Relaxed surfaces of Li2Nb3O6 (P-31m)

Miller indices refer to the conventional cell with roughly a = 5.1 Å, c = 10.4 Å. A slab's termination, or an adsorbate's site, needn't be the most stable one. Unless it was free, the lattice is the bulk crystal's, which may come from another functional.

A (0001) slab (8 Li, 12 Nb and 24 O atoms), relaxed in r2SCAN:
44
Lattice="5.0804 0 0 0 8.7996 0 0 0 25.2463" pbc="T T F"
Li 0.006 0 7.71
O 1.633 0 8.812
O 4.262 1.404 8.799
O 1.696 2.922 8.843
O 4.229 4.4 8.829
O 1.696 5.877 8.843
O 4.262 7.395 8.799
Nb 3.35 0 10.038
Nb 0.863 1.494 10.044
Nb 3.396 2.914 9.992
Nb 0.826 4.4 9.994
Nb 3.396 5.885 9.992
Nb 0.863 7.305 10.044
O 1.68 0 11.349
O 4.228 1.467 11.335
O 1.706 2.947 11.333
O 4.231 4.4 11.319
O 1.706 5.852 11.333
O 4.228 7.332 11.335
Li 5.077 0 12.644
Li 2.556 1.466 12.633
Li 5.065 2.934 12.613
Li 2.544 4.4 12.603
Li 5.065 5.866 12.613
Li 2.556 7.333 12.633
O 3.39 0 13.928
O 0.834 1.452 13.914
O 3.393 2.932 13.912
O 0.86 4.4 13.897
O 3.393 5.867 13.912
O 0.834 7.347 13.914
Nb 1.677 2.906 15.202
Nb 4.27 4.4 15.208
Nb 1.677 5.894 15.202
Nb 1.714 0 15.252
Nb 4.225 1.486 15.254
Nb 4.225 7.314 15.254
O 3.392 0 16.417
O 0.844 1.478 16.403
O 3.359 2.995 16.447
O 0.908 4.4 16.435
O 3.359 5.804 16.447
O 0.844 7.322 16.403
Li 2.534 4.4 17.537

A (11-20) slab (20 Li, 30 Nb and 60 O atoms), relaxed in r2SCAN:
110
Lattice="8.7996 0 0 0 10.4663 0 0 0 28.418" pbc="T T F"
O 4.4 2.151 6.392
Nb 2.923 2.69 7.544
Nb 5.877 2.69 7.544
Nb 0 2.809 7.579
O 1.467 1.488 8.173
O 7.332 1.488 8.173
O 4.4 3.959 8.323
O 1.465 4.025 8.373
O 7.334 4.025 8.373
Li 0 5.285 9.378
Li 2.93 5.323 9.372
Li 5.87 5.323 9.372
Li 0 10.304 9.706
Nb 1.494 2.633 10.028
Nb 7.305 2.633 10.028
Nb 4.4 2.658 10.048
O 1.405 8.967 9.966
O 7.395 8.967 9.966
O 1.474 6.449 10.119
O 7.326 6.449 10.119
O 4.4 6.578 10.09
O 4.4 9.067 10.224
Nb 2.841 7.922 10.693
Nb 5.959 7.922 10.693
O 0 1.407 10.782
O 2.991 1.419 10.838
O 5.809 1.419 10.838
Nb 0 7.756 10.823
O 0 3.914 10.857
O 2.93 3.953 10.866
O 5.87 3.953 10.866
Li 1.494 5.255 11.722
Li 4.4 5.334 11.692
Li 7.306 5.255 11.722
Li 4.4 10.435 11.684
O 3.008 9.004 12.431
O 5.792 9.004 12.431
Nb 0 2.618 12.532
O 0 6.503 12.538
O 2.983 6.554 12.5
O 5.817 6.554 12.5
O 0 9.012 12.497
Nb 2.903 2.622 12.558
Nb 5.897 2.622 12.558
O 4.4 1.416 13.348
Nb 1.491 7.831 13.317
Nb 7.309 7.831 13.317
O 1.425 1.411 13.422
O 7.375 1.411 13.422
O 1.461 3.945 13.393
O 4.4 3.945 13.37
O 7.338 3.945 13.393
Nb 4.4 7.847 13.421
Li 0 0 14.209
Li 0 5.233 14.209
Li 2.936 5.233 14.209
Li 5.863 5.233 14.209
Nb 4.4 2.62 14.997
O 1.461 6.521 15.024
O 4.4 6.521 15.048
O 7.338 6.521 15.024
O 1.425 9.055 14.996
O 7.375 9.055 14.996
Nb 1.491 2.635 15.101
Nb 7.309 2.635 15.101
O 4.4 9.05 15.07
O 0 1.455 15.921
O 2.983 3.912 15.918
O 5.817 3.912 15.918
O 0 3.963 15.88
Nb 0 7.849 15.886
Nb 2.903 7.844 15.86
Nb 5.897 7.844 15.86
O 3.008 1.462 15.987
O 5.792 1.462 15.987
Li 4.4 0.032 16.734
Li 4.4 5.133 16.726
Li 1.494 5.211 16.696
Li 7.306 5.211 16.696
Nb 0 2.711 17.595
O 2.93 6.513 17.552
O 5.87 6.513 17.552
O 0 6.552 17.561
O 2.991 9.047 17.58
O 5.809 9.047 17.58
O 0 9.059 17.636
Nb 2.841 2.544 17.725
Nb 5.959 2.544 17.725
O 4.4 1.399 18.194
O 4.4 3.888 18.328
O 1.474 4.017 18.299
O 7.326 4.017 18.299
Nb 1.494 7.833 18.39
Nb 4.4 7.808 18.37
Nb 7.305 7.833 18.39
O 1.405 1.499 18.451
O 7.395 1.499 18.451
Li 0 0.162 18.712
Li 2.93 5.144 19.046
Li 5.87 5.144 19.046
Li 0 5.181 19.04
O 1.465 6.441 20.045
O 7.334 6.441 20.045
O 4.4 6.507 20.095
O 1.467 8.978 20.245
O 7.332 8.978 20.245
Nb 0 7.658 20.839
Nb 2.923 7.777 20.874
Nb 5.877 7.777 20.874
O 4.4 8.315 22.026

A (11-21) slab (20 Li, 30 Nb and 60 O atoms), relaxed in r2SCAN with the first 35 atoms held:
110
Lattice="8.7996 0 0 -4.3998 10.7702 0 0 0 26.9627" pbc="T T F"
O -1.453 7.737 11.604
O 1.453 7.737 11.604
O 4.4 7.742 11.626
Nb -2.894 9.213 12.101
Nb 2.894 9.213 12.101
Nb 0 9.229 12.167
Li 0 1.198 12.327
Nb 4.4 3.938 12.487
Nb -1.506 3.954 12.553
Nb 1.506 3.954 12.553
O 0 5.424 13.029
O 2.946 5.43 13.051
O 5.853 5.43 13.051
O 1.418 0.003 13.46
O 4.4 0.023 13.542
O 7.382 0.003 13.46
O 0 2.973 13.581
Li -1.467 6.883 13.561
Li 1.467 6.883 13.561
Li 4.4 6.883 13.561
O 2.982 2.993 13.663
O 5.817 2.993 13.663
O -2.946 8.336 14.072
O 0 8.342 14.094
O 2.946 8.336 14.072
Nb -1.506 9.812 14.57
Nb 1.506 9.812 14.57
Nb 4.4 9.828 14.636
Li 4.4 1.797 14.796
Nb 0 4.537 14.956
Nb 2.894 4.553 15.021
Nb 5.905 4.553 15.021
O -1.453 6.029 15.519
O 1.453 6.029 15.519
O 4.4 6.023 15.497
Nb 4.4 2.982 7.631
Nb 1.514 2.986 7.656
Nb 7.285 2.986 7.656
O 0 4.368 8.064
O 2.935 4.385 8.106
O 5.865 4.385 8.106
O 0 1.888 8.456
O 2.948 1.882 8.549
O 5.852 1.882 8.549
O -3.002 9.568 8.661
O 3.002 9.568 8.661
Li 4.4 5.813 8.808
Li -1.439 5.88 8.819
Li 1.439 5.88 8.819
O 0 9.695 8.813
Li 0 0.201 9.127
O 0 7.228 9.243
O 2.919 7.111 9.273
O 5.881 7.111 9.273
Nb -1.546 8.672 9.549
Nb 1.546 8.672 9.549
Nb 4.4 8.507 9.68
Li 4.4 0.561 9.971
Nb 0 3.434 10.078
Nb 2.918 3.401 10.067
Nb 5.882 3.401 10.067
O 4.4 4.834 10.576
O -1.466 4.862 10.605
O 1.466 4.862 10.605
O -1.404 10.153 10.972
O 1.404 10.153 10.972
O 4.4 10.195 10.987
O 1.422 2.394 11.133
O 4.4 2.371 11.058
O 7.378 2.394 11.133
Li 2.896 6.333 11.14
Li 5.904 6.333 11.14
Li 0 6.38 11.114
O 2.991 0.622 15.952
O 5.808 0.622 15.952
O 0 0.653 16.04
Li -2.92 7.424 15.998
Li 0 7.392 16.043
Li 2.92 7.424 15.998
O 4.4 3.585 16.092
O -1.387 3.633 16.161
O 1.387 3.633 16.161
O -1.47 8.925 16.535
O 1.47 8.925 16.535
O 4.4 8.957 16.55
Nb -2.905 10.403 17.038
Nb 0 10.382 17.02
Nb 2.905 10.403 17.038
Li 0 2.448 17.172
Nb 4.4 5.16 17.479
Nb -1.554 5.098 17.613
Nb 1.554 5.098 17.613
O 2.946 6.64 17.826
O 5.853 6.64 17.826
O 0 6.559 17.903
O 0 4.085 18.326
Li -1.48 7.932 18.304
Li 1.48 7.932 18.304
Li 4.4 7.936 18.283
O 1.444 1.186 18.547
O 7.356 1.186 18.547
O 2.935 4.244 18.54
O 5.864 4.244 18.54
O -2.925 9.452 18.983
O 2.925 9.452 18.983
O 0 9.551 19.003
Nb 0 0.043 19.458
Nb 2.924 0.203 19.45
Nb 5.875 0.203 19.45
O 4.4 0.977 20.446

A (2-1-11) slab (20 Li, 30 Nb and 60 O atoms), relaxed in r2SCAN with the first 53 atoms held:
110
Lattice="8.7996 0 0 4.3998 10.7702 0 0 0 29.2638" pbc="T T F"
Nb 2.894 6.028 11.934
Nb 5.905 6.028 11.934
Nb 8.8 6.012 12
Li 1.467 3.288 12.163
Li 4.4 3.288 12.163
Li 7.333 3.288 12.163
Nb 8.8 0.564 12.327
Nb 2.894 0.548 12.393
Nb 5.905 0.548 12.393
O 5.817 9.955 12.939
O 8.8 9.975 12.857
O 11.782 9.955 12.939
O 2.946 4.346 13.284
O 5.853 4.346 13.284
O 8.8 4.34 13.306
Li 4.4 8.374 13.398
O 1.453 1.632 13.512
O 4.4 1.637 13.49
O 7.346 1.632 13.512
O 2.982 6.792 13.856
O 5.817 6.792 13.856
O 8.8 6.772 13.938
Nb 7.294 5.429 14.402
Nb 10.305 5.429 14.402
Nb 4.4 5.413 14.468
Li 2.933 2.689 14.632
Li 5.866 2.689 14.632
Li 8.8 2.689 14.632
Nb 8.8 10.735 14.796
Nb 5.905 10.719 14.861
Nb 11.694 10.719 14.861
O 4.4 9.376 15.325
O 7.382 9.356 15.408
O 10.217 9.356 15.408
O 4.4 3.741 15.774
O 7.346 3.746 15.752
O 10.253 3.746 15.752
Li 8.8 7.775 15.866
O 2.946 1.032 15.98
O 5.853 1.032 15.98
O 8.8 1.038 15.958
O 7.382 6.193 16.325
O 10.217 6.193 16.325
O 4.4 6.173 16.407
Nb 2.894 4.83 16.871
Nb 5.905 4.83 16.871
Nb 8.8 4.814 16.937
Li 1.467 2.09 17.1
Li 4.4 2.09 17.1
Li 7.333 2.09 17.1
Nb 4.4 10.136 17.264
Nb 7.294 10.12 17.33
Nb 10.305 10.12 17.33
Nb 2.938 1.8 7.575
Nb 5.862 1.8 7.575
Nb 8.8 1.867 7.57
O 1.402 0.417 7.89
O 4.4 0.445 7.859
O 7.397 0.417 7.89
O 1.482 2.891 8.59
O 4.4 2.871 8.578
O 7.317 2.891 8.59
Li 4.4 9.867 8.58
Nb 4.4 1.141 9.935
Nb 1.491 1.171 9.932
Nb 7.308 1.171 9.932
Li 2.933 3.931 9.949
Li 5.866 3.931 9.949
Li 8.8 3.958 9.964
O 4.4 10.562 10.349
O 7.347 10.549 10.442
O 10.252 10.549 10.442
O 8.8 2.229 11.024
O 4.4 4.884 10.968
O 7.332 4.852 10.968
O 10.267 4.852 10.968
O 2.939 2.223 11.054
O 5.861 2.223 11.054
Li 8.8 8.743 11.379
O 7.376 7.299 11.502
O 10.224 7.299 11.502
O 4.4 7.283 11.651
O 8.8 8.875 17.591
O 5.823 8.852 17.755
O 11.776 8.852 17.755
Li 4.4 7.406 17.906
O 2.916 3.164 18.22
O 5.884 3.164 18.22
O 1.467 0.529 18.295
O 4.4 0.499 18.285
O 7.333 0.529 18.295
O 8.8 3.163 18.262
O 2.95 5.598 18.831
O 5.849 5.598 18.831
O 8.8 5.565 18.872
Li 2.933 1.434 19.305
Li 5.866 1.434 19.305
Li 8.8 1.415 19.306
Nb 4.4 4.223 19.322
Nb 7.317 4.253 19.343
Nb 10.283 4.253 19.343
O 4.4 2.455 20.626
O 1.463 2.479 20.691
O 7.336 2.479 20.691
O 4.4 4.87 21.395
O 7.325 4.835 21.518
O 10.274 4.835 21.518
Nb 2.978 3.501 21.689
Nb 5.821 3.501 21.689
Nb 8.8 3.533 21.683

A (10-10) slab (12 Li, 18 Nb and 36 O atoms), relaxed in r2SCAN:
66
Lattice="5.0804 0 0 0 10.4663 0 0 0 26.5908" pbc="T T F"
Nb 3.022 2.607 7.545
Nb 2.058 7.86 7.545
O 1.684 1.331 7.553
O 1.629 3.953 7.584
O 3.452 6.514 7.584
O 3.397 9.135 7.553
Li 0 5.233 7.757
O 4.098 1.441 8.787
O 4.155 3.912 8.825
O 0.925 6.555 8.825
O 0.982 9.025 8.787
Li 2.54 5.233 8.914
Nb 0.729 2.588 8.952
Nb 4.352 7.879 8.952
Li 2.54 0 9.05
O 1.626 1.402 10.328
O 3.454 9.064 10.328
Nb 3.315 2.627 10.425
O 1.606 3.938 10.362
O 3.475 6.528 10.362
Nb 1.765 7.84 10.425
Li 0 5.233 10.528
O 4.16 1.41 11.848
Nb 0.768 2.63 11.842
O 4.154 3.966 11.824
O 0.926 6.501 11.824
Nb 4.312 7.837 11.842
O 0.92 9.056 11.848
Li 2.54 5.233 11.897
Li 0 0 13.295
O 1.566 1.402 13.295
Nb 3.294 2.628 13.295
O 1.617 3.967 13.295
Li 0 5.233 13.295
O 3.464 6.5 13.295
Nb 1.787 7.839 13.295
O 3.514 9.064 13.295
O 4.16 1.41 14.742
Nb 0.768 2.63 14.749
Li 2.54 5.233 14.694
Nb 4.312 7.837 14.749
O 0.92 9.056 14.742
O 4.154 3.966 14.767
O 0.926 6.501 14.767
Li 0 5.233 16.063
Nb 3.315 2.627 16.166
O 1.606 3.938 16.229
O 3.475 6.528 16.229
Nb 1.765 7.84 16.166
O 1.626 1.402 16.263
O 3.454 9.064 16.263
Li 2.54 0 17.54
Nb 0.729 2.588 17.639
Nb 4.352 7.879 17.639
Li 2.54 5.233 17.677
O 4.098 1.441 17.804
O 4.155 3.912 17.766
O 0.925 6.555 17.766
O 0.982 9.025 17.804
Li 0 5.233 18.834
O 1.684 1.331 19.038
Nb 3.022 2.607 19.046
O 1.629 3.953 19.007
O 3.452 6.514 19.007
Nb 2.058 7.86 19.046
O 3.397 9.135 19.038
